Relaxed structures: YGaO3

Films of YGaO3 with (001) faces were cut to different thicknesses. Each has the bulk's composition, and bare surfaces. The in-plane lattice was held at the bulk's, and all atoms relaxed.

YGaO3 (Pnma), relaxed in r2SCAN+D3(BJ):
{"group": "Pnma", "cell": {"a": 5.52, "b": 7.522, "c": 5.241}, "sites": [["Ga", "4a", 0, 0, 0], ["O", "4c", 0.0344, 0.75, 0.1053], ["O", "8d", 0.197, 0.5541, 0.6949], ["Y", "4c", 0.0671, 0.25, 0.4821]]}

The (001) surface of YGaO3 (Pnma), 7.9 Å film, relaxed in HSE06:
30
Lattice="5.5291 0 0 0 7.5392 0 0 0 20.2683" pbc="T T F"
O 1.802 0.18 6.63
O 1.802 3.59 6.63
O 0.154 5.654 7.206
Y 2.901 1.885 7.438
Y 2.415 5.654 7.396
Ga 0.168 0.029 7.562
O 5.149 1.885 7.6
Ga 0.168 3.741 7.562
O 3.871 4.156 8.436
O 3.871 7.153 8.436
O 1.07 4.078 9.239
O 1.07 7.231 9.239
O 2.531 1.885 9.612
Y 5.112 5.654 9.806
Ga 2.765 0 10.134
Ga 2.765 3.77 10.134
Y 0.418 1.885 10.462
O 2.998 5.654 10.657
O 4.459 0.308 11.03
O 4.459 3.462 11.03
O 1.658 0.386 11.832
O 1.658 3.384 11.832
Ga 5.362 3.798 12.706
O 0.38 5.654 12.669
Ga 5.362 7.51 12.706
Y 2.628 5.654 12.83
Y 3.114 1.885 12.872
O 5.376 1.885 13.063
O 3.727 3.949 13.639
O 3.727 7.36 13.639

The (001) surface of YGaO3 (Pnma), 7.9 Å film, relaxed in PBEsol:
30
Lattice="5.5378 0 0 0 7.5316 0 0 0 20.2683" pbc="T T F"
O 1.808 0.184 6.65
O 1.808 3.582 6.65
O 0.146 5.649 7.19
Y 2.911 1.883 7.444
Y 2.397 5.649 7.452
Ga 0.162 0.024 7.571
Ga 0.162 3.742 7.571
O 5.159 1.883 7.686
O 3.879 4.159 8.447
O 3.879 7.138 8.447
O 1.08 4.109 9.246
O 1.08 7.189 9.246
O 2.517 1.883 9.594
Y 5.122 5.649 9.836
Ga 2.769 0 10.134
Ga 2.769 3.766 10.134
Y 0.416 1.883 10.433
O 3.021 5.649 10.674
O 4.457 0.343 11.022
O 4.457 3.423 11.022
O 1.659 0.393 11.821
O 1.659 3.372 11.821
O 0.379 5.649 12.582
Ga 5.376 3.79 12.697
Ga 5.376 7.508 12.697
Y 3.141 1.883 12.816
Y 2.627 5.649 12.824
O 5.392 1.883 13.079
O 3.73 3.95 13.618
O 3.73 7.348 13.618

The (001) surface of YGaO3 (Pnma), 7.9 Å film, relaxed in r2SCAN:
30
Lattice="5.5355 0 0 0 7.5454 0 0 0 20.2683" pbc="T T F"
O 1.808 0.189 6.645
O 1.808 3.583 6.645
O 0.158 5.659 7.149
Y 2.928 1.886 7.439
Y 2.433 5.659 7.409
Ga 0.17 0.004 7.576
Ga 0.17 3.769 7.576
O 5.205 1.886 7.734
O 3.893 4.163 8.451
O 3.893 7.155 8.451
O 1.088 4.113 9.241
O 1.088 7.205 9.241
O 2.531 1.886 9.601
Y 5.142 5.659 9.901
Ga 2.768 0 10.134
Ga 2.768 3.773 10.134
Y 0.393 1.886 10.367
O 3.004 5.659 10.668
O 4.448 0.341 11.028
O 4.448 3.432 11.028
O 1.642 0.391 11.817
O 1.642 3.382 11.817
O 0.33 5.659 12.534
Ga 5.366 3.777 12.693
Ga 5.366 7.541 12.693
Y 2.608 5.659 12.829
Y 3.103 1.886 12.86
O 5.377 1.886 13.119
O 3.727 3.962 13.624
O 3.727 7.356 13.624

The (001) surface of YGaO3 (Pnma), 7.9 Å film, relaxed in r2SCAN+D3(BJ):
30
Lattice="5.5201 0 0 0 7.5221 0 0 0 20.2683" pbc="T T F"
O 1.811 0.188 6.646
O 1.811 3.573 6.646
O 0.153 5.642 7.116
Y 2.926 1.881 7.44
Y 2.435 5.642 7.411
Ga 0.17 3.766 7.573
Ga 0.17 7.517 7.573
O 5.204 1.881 7.75
O 3.89 4.152 8.461
O 3.89 7.131 8.461
O 1.088 4.11 9.235
O 1.088 7.173 9.235
O 2.526 1.881 9.596
Y 5.135 5.642 9.932
Ga 2.76 0 10.134
Ga 2.76 3.761 10.134
Y 0.385 1.881 10.337
O 2.994 5.642 10.672
O 4.432 0.349 11.033
O 4.432 3.412 11.033
O 1.631 0.391 11.807
O 1.631 3.37 11.807
O 0.316 5.642 12.518
Ga 5.35 0.005 12.695
Ga 5.35 3.756 12.695
Y 2.594 5.642 12.828
Y 3.085 1.881 12.857
O 5.367 1.881 13.153
O 3.709 3.95 13.622
O 3.709 7.334 13.622

The (001) surface of YGaO3 (Pnma), 10.5 Å film, relaxed in HSE06:
40
Lattice="5.5291 0 0 0 7.5392 0 0 0 22.8871" pbc="T T F"
O 1.814 0.178 6.661
O 1.814 3.592 6.661
O 0.142 5.654 7.06
Y 2.916 1.885 7.418
Y 2.425 5.654 7.433
Ga 0.159 3.799 7.569
Ga 0.159 7.51 7.569
O 5.195 1.885 7.727
O 3.888 4.165 8.489
O 3.888 7.143 8.489
O 1.051 4.12 9.237
O 1.051 7.189 9.237
O 2.511 1.885 9.551
Y 5.126 5.654 10.003
Ga 2.761 3.776 10.126
Ga 2.761 7.532 10.126
Y 0.338 1.885 10.226
O 2.965 5.654 10.696
O 4.4 0.452 11.141
O 4.4 3.318 11.141
O 1.635 0.452 11.746
O 1.635 3.318 11.746
O 0.201 5.654 12.191
Y 3.102 1.885 12.661
Ga 5.526 3.776 12.761
Ga 5.526 7.532 12.761
Y 2.361 5.654 12.884
O 5.275 1.885 13.336
O 3.815 4.12 13.65
O 3.815 7.189 13.65
O 1.123 4.165 14.398
O 1.123 7.143 14.398
O 2.43 1.885 15.16
Ga 2.923 3.799 15.318
Ga 2.923 7.51 15.318
Y 0.151 1.885 15.469
Y 5.189 5.654 15.454
O 2.906 5.654 15.827
O 4.579 0.178 16.227
O 4.579 3.592 16.227

The (001) surface of YGaO3 (Pnma), 10.5 Å film, relaxed in PBEsol:
40
Lattice="5.5378 0 0 0 7.5316 0 0 0 22.8871" pbc="T T F"
O 1.822 0.181 6.679
O 1.822 3.585 6.679
O 0.147 5.649 7.051
Y 2.927 1.883 7.425
Y 2.404 5.649 7.486
Ga 0.155 3.793 7.572
Ga 0.155 7.504 7.572
O 5.197 1.883 7.769
O 3.897 4.167 8.496
O 3.897 7.13 8.496
O 1.056 4.133 9.246
O 1.056 7.165 9.246
O 2.509 1.883 9.547
Y 5.125 5.649 10
Ga 2.768 3.771 10.134
Ga 2.768 7.526 10.134
Y 0.342 1.883 10.22
O 2.974 5.649 10.71
O 4.411 0.459 11.139
O 4.411 3.307 11.139
O 1.642 0.459 11.748
O 1.642 3.307 11.748
O 0.205 5.649 12.177
Y 3.111 1.883 12.667
Ga 5.537 3.771 12.754
Ga 5.537 7.526 12.754
Y 2.356 5.649 12.887
O 5.278 1.883 13.34
O 3.825 4.133 13.641
O 3.825 7.165 13.641
O 1.128 4.167 14.391
O 1.128 7.13 14.391
O 2.428 1.883 15.118
Ga 2.924 3.793 15.315
Ga 2.924 7.504 15.315
Y 5.173 5.649 15.401
Y 0.158 1.883 15.462
O 2.916 5.649 15.836
O 4.591 0.181 16.208
O 4.591 3.585 16.208

The (001) surface of YGaO3 (Pnma), 10.5 Å film, relaxed in r2SCAN:
40
Lattice="5.5355 0 0 0 7.5454 0 0 0 22.8871" pbc="T T F"
O 1.81 0.18 6.654
O 1.81 3.593 6.654
O 0.132 5.659 7.054
Y 2.923 1.886 7.414
Y 2.426 5.659 7.437
Ga 0.155 3.804 7.564
Ga 0.155 7.515 7.564
O 5.214 1.886 7.747
O 3.895 4.161 8.487
O 3.895 7.157 8.487
O 1.06 4.128 9.229
O 1.06 7.19 9.229
O 2.521 1.886 9.557
Y 5.134 5.659 10.007
Ga 2.764 3.778 10.127
Ga 2.764 7.541 10.127
Y 0.33 1.886 10.211
O 2.962 5.659 10.687
O 4.405 0.444 11.141
O 4.405 3.329 11.141
O 1.638 0.444 11.746
O 1.638 3.329 11.746
O 0.194 5.659 12.2
Y 3.098 1.886 12.676
Ga 5.532 3.778 12.76
Ga 5.532 7.541 12.76
Y 2.366 5.659 12.881
O 5.288 1.886 13.33
O 3.828 4.128 13.658
O 3.828 7.19 13.658
O 1.128 4.161 14.4
O 1.128 7.157 14.4
O 2.446 1.886 15.14
Ga 2.922 3.804 15.323
Ga 2.922 7.515 15.323
Y 0.155 1.886 15.473
Y 5.194 5.659 15.45
O 2.9 5.659 15.833
O 4.578 0.18 16.233
O 4.578 3.593 16.233

The (001) surface of YGaO3 (Pnma), 10.5 Å film, relaxed in r2SCAN+D3(BJ):
40
Lattice="5.5201 0 0 0 7.5221 0 0 0 22.8871" pbc="T T F"
O 1.807 0.177 6.654
O 1.807 3.584 6.654
O 0.122 5.642 7.049
Y 2.916 1.881 7.42
Y 2.423 5.642 7.441
Ga 0.152 3.793 7.564
Ga 0.152 7.49 7.564
O 5.203 1.881 7.748
O 3.885 4.146 8.494
O 3.885 7.138 8.494
O 1.057 4.115 9.228
O 1.057 7.168 9.228
O 2.516 1.881 9.562
Y 5.121 5.642 10.012
Ga 2.757 3.766 10.129
Ga 2.757 7.518 10.129
Y 0.327 1.881 10.21
O 2.95 5.642 10.687
O 4.393 0.44 11.143
O 4.393 3.321 11.143
O 1.633 0.44 11.744
O 1.633 3.321 11.744
O 0.19 5.642 12.2
Y 3.087 1.881 12.677
Ga 5.517 3.766 12.758
Ga 5.517 7.518 12.758
Y 2.361 5.642 12.875
O 5.276 1.881 13.325
O 3.817 4.115 13.659
O 3.817 7.168 13.659
O 1.125 4.146 14.394
O 1.125 7.138 14.394
O 2.443 1.881 15.139
Ga 2.913 3.793 15.323
Ga 2.913 7.49 15.323
Y 5.183 5.642 15.446
Y 0.156 1.881 15.468
O 2.882 5.642 15.838
O 4.567 0.177 16.233
O 4.567 3.584 16.233
